Relaxed structures: Fm-3m NaCl(100) on C2/m As2Te3(100)

5 cells of NaCl(100) on 2 of As2Te3(100), with [011] along [010]; the film is strained by +2.5% and +2.1% in the plane and −0.7% along its normal. The learned potential PET-MAD placed the film on the substrate, for up to three pairs of terminations. DFT then relaxed up to 6 Å on each side of the interface, with the rest of the substrate held and the rest of the film rigid, and the same atoms of each slab alone.

The interface (32 As, 35 Cl, 35 Na and 48 Te atoms), relaxed in r2SCAN+rVV10:
150
Lattice="4.0217 0 0 0 20.045 0 0 0 61.44" pbc="T T F"
Te 2.009 5.13 6.83
Te 2.009 15.152 6.83
As 4.021 6.503 8.03
As 4.021 16.526 8.03
Te 4.013 1.828 8.244
Te 4.013 11.85 8.244
As 2.002 3.485 9.37
As 2.002 13.507 9.37
Te 2.004 8.779 9.678
Te 2.004 18.802 9.678
Te 4.019 5.363 10.394
Te 4.019 15.385 10.394
As 4.012 0.605 10.706
As 4.012 10.628 10.706
Te 2.004 2.265 11.825
Te 2.004 12.288 11.825
As 2.011 7.554 12.001
As 2.011 17.576 12.001
Te 0 8.959 13.208
Te 0 18.982 13.208
Te 0 4.615 14.199
Te 0 14.637 14.199
As 2.011 6.02 15.406
As 2.011 16.042 15.406
Te 2.011 1.298 15.582
Te 2.011 11.32 15.582
As 0 2.949 16.691
As 0 12.971 16.691
Te 0 8.182 16.961
Te 0 18.204 16.961
Te 2.011 4.8 17.749
Te 2.011 14.823 17.749
As 2.011 0.011 18.018
As 2.011 10.034 18.018
Te 0 1.662 19.128
Te 0 11.685 19.128
As 0 6.962 19.303
As 0 16.985 19.303
Te 2.011 8.367 20.51
Te 2.011 18.39 20.51
Te 2.011 4.023 21.502
Te 2.011 14.046 21.502
As 0 5.428 22.709
As 0 15.45 22.709
Te 0 0.706 22.885
Te 0 10.728 22.885
As 2.011 2.357 23.994
As 2.011 12.379 23.994
Te 2.011 7.59 24.264
Te 2.011 17.612 24.264
Te 0 4.208 25.051
Te 0 14.231 25.051
As 0 9.442 25.321
As 0 19.464 25.321
Te 2.011 1.07 26.43
Te 2.011 11.093 26.43
As 2.011 6.37 26.606
As 2.011 16.393 26.606
Te 0 7.775 27.813
Te 0 17.798 27.813
Te 0 3.431 28.805
Te 0 13.454 28.805
As 2.011 4.83 30.019
As 2.011 14.848 30.031
Te 2.01 0.154 30.133
Te 2.009 10.15 30.214
As 4.021 1.782 31.276
As 4.02 11.804 31.336
Te 0 7.033 31.555
Te 0 17.066 31.566
Te 2.01 3.59 32.339
Te 2.01 13.636 32.368
As 2.009 8.875 32.613
As 2.01 18.94 32.571
Te 4.021 0.506 33.73
Te 4.02 10.52 33.76
As 0.001 5.813 33.877
As 0.001 15.936 33.932
Te 2.011 17.381 35.039
Te 2.011 7.16 35.1
Cl 4.018 3.735 37.935
Na 2.008 1.719 38.004
Cl 4.02 11.763 37.954
Cl 4.021 15.722 38.043
Cl 4.02 19.744 37.97
Na 2.008 5.72 38.079
Cl 4.02 7.802 38.079
Na 2.01 9.783 38.064
Na 2.009 13.748 38.059
Na 2.01 17.744 38.181
Na 4.018 3.732 40.744
Cl 2.008 1.731 40.77
Cl 2.008 5.732 40.803
Na 4.019 7.756 40.802
Cl 2.008 9.766 40.808
Na 4.019 11.752 40.76
Cl 2.009 13.746 40.803
Na 4.02 15.738 40.796
Cl 2.008 17.767 40.842
Na 4.019 19.784 40.765
Na 2.008 1.731 43.558
Cl 4.019 3.736 43.558
Na 2.008 5.74 43.558
Cl 4.019 7.745 43.558
Na 2.008 9.749 43.558
Cl 4.019 11.754 43.558
Na 2.008 13.758 43.558
Cl 4.019 15.763 43.558
Na 2.008 17.767 43.558
Cl 4.019 19.772 43.558
Cl 2.008 1.731 46.315
Na 4.019 3.736 46.315
Cl 2.008 5.74 46.315
Na 4.019 7.745 46.315
Cl 2.008 9.749 46.315
Na 4.019 11.754 46.315
Cl 2.008 13.758 46.315
Na 4.019 15.763 46.315
Cl 2.008 17.767 46.315
Na 4.019 19.772 46.315
Na 2.008 1.731 49.071
Cl 4.019 3.736 49.071
Na 2.008 5.74 49.071
Cl 4.019 7.745 49.071
Na 2.008 9.749 49.071
Cl 4.019 11.754 49.071
Na 2.008 13.758 49.071
Cl 4.019 15.763 49.071
Na 2.008 17.767 49.071
Cl 4.019 19.772 49.071
Cl 2.009 1.729 51.816
Na 0.009 3.741 51.848
Cl 2.009 5.738 51.816
Na 0.009 7.75 51.848
Cl 2.009 9.747 51.816
Na 0.009 11.759 51.848
Cl 2.009 13.756 51.816
Na 0.009 15.768 51.848
Cl 2.009 17.765 51.816
Na 0.009 19.777 51.848
Na 2.011 1.73 54.534
Na 2.011 5.739 54.534
Na 2.011 9.748 54.534
Na 2.011 13.757 54.534
Na 2.011 17.766 54.534
Cl 4.021 3.732 54.635
Cl 4.021 7.741 54.635
Cl 4.021 11.751 54.635
Cl 4.021 15.759 54.635
Cl 4.021 19.768 54.635

The strained slab of Fm-3m NaCl(100) alone (35 Cl and 35 Na atoms), relaxed in r2SCAN+rVV10:
70
Lattice="4.0217 0 0 0 20.045 0 0 0 30.24" pbc="T T F"
Cl 4.011 3.736 6.801
Cl 4.019 7.744 6.8
Cl 4.017 11.757 6.803
Cl 4.018 15.764 6.801
Cl 0.002 19.776 6.8
Na 2.003 1.734 6.902
Na 2.005 5.747 6.902
Na 2.01 9.751 6.903
Na 2.009 13.764 6.903
Na 2.008 17.774 6.902
Cl 2.002 1.733 9.618
Na 4.016 3.739 9.58
Cl 2.001 5.745 9.616
Na 4.017 7.747 9.578
Cl 2.006 9.752 9.616
Na 4.012 11.761 9.581
Cl 2.004 13.764 9.618
Na 4.008 15.766 9.58
Cl 2.009 17.767 9.617
Na 4.019 19.774 9.585
Na 2.006 1.737 12.363
Cl 4.017 3.741 12.363
Na 2.006 5.746 12.363
Cl 4.017 7.75 12.363
Na 2.006 9.755 12.363
Cl 4.017 11.759 12.363
Na 2.006 13.764 12.363
Cl 4.017 15.768 12.363
Na 2.006 17.773 12.363
Cl 4.017 19.777 12.363
Cl 2.006 1.737 15.119
Na 4.017 3.741 15.119
Cl 2.006 5.746 15.119
Na 4.017 7.75 15.119
Cl 2.006 9.755 15.119
Na 4.017 11.759 15.119
Cl 2.006 13.764 15.119
Na 4.017 15.768 15.119
Cl 2.006 17.773 15.119
Na 4.017 19.777 15.119
Na 2.006 1.737 17.876
Cl 4.017 3.741 17.876
Na 2.006 5.746 17.876
Cl 4.017 7.75 17.876
Na 2.006 9.755 17.876
Cl 4.017 11.759 17.876
Na 2.006 13.764 17.876
Cl 4.017 15.768 17.876
Na 2.006 17.773 17.876
Cl 4.017 19.777 17.876
Cl 2.007 1.735 20.621
Cl 2.007 5.744 20.621
Cl 2.007 9.753 20.621
Cl 2.007 13.762 20.621
Cl 2.007 17.771 20.621
Na 0.007 3.747 20.652
Na 0.007 7.755 20.652
Na 0.007 11.764 20.652
Na 0.007 15.774 20.652
Na 0.007 19.782 20.652
Na 2.01 1.736 23.339
Na 2.01 5.745 23.339
Na 2.01 9.754 23.339
Na 2.01 13.763 23.339
Na 2.01 17.772 23.339
Cl 4.019 3.738 23.44
Cl 4.019 7.747 23.44
Cl 4.019 11.756 23.44
Cl 4.019 15.765 23.44
Cl 4.019 19.774 23.44
